Relaxed crystal structures

Ca2Mo3O8 (Cm), relaxed in r2SCAN:
{"group": "Cm", "cell": {"a": 11.771, "b": 5.747, "c": 4.997, "beta": 107.66}, "sites": [["Ca", "2a", 0, 0, 0], ["Ca", "2a", 0.4676, 0, 0.3424], ["Mo", "2a", 0.729, 0, 0.1252], ["Mo", "4b", 0.2287, 0.2292, 0.6936], ["O", "2a", 0.1079, 0, 0.7102], ["O", "2a", 0.3384, 0, 0.5932], ["O", "2a", 0.6093, 0, 0.7396], ["O", "2a", 0.8187, 0, 0.5684], ["O", "4b", 0.1366, 0.2661, 0.2684], ["O", "4b", 0.3468, 0.2652, 0.0669]]}

Ca6MoO8 (Fm-3m), relaxed in r2SCAN:
{"group": "Fm-3m", "cell": {"a": 9.46}, "sites": [["Ca", "24d", 0, 0.25, 0.25], ["Mo", "4a", 0, 0, 0], ["O", "8c", 0.25, 0.25, 0.25], ["O", "24e", 0.2192, 0, 0]]}

Ca2MoO5 (C2), relaxed in r2SCAN:
{"group": "C2", "cell": {"a": 10.414, "b": 4.334, "c": 6.45, "beta": 124.42}, "sites": [["Ca", "4c", 0.1961, 0, 0.7431], ["Mo", "2a", 0, 0.0645, 0], ["O", "2a", 0, 0.4732, 0], ["O", "4c", 0.0455, 0.9762, 0.3182], ["O", "4c", 0.2135, 0.9985, 0.1276]]}
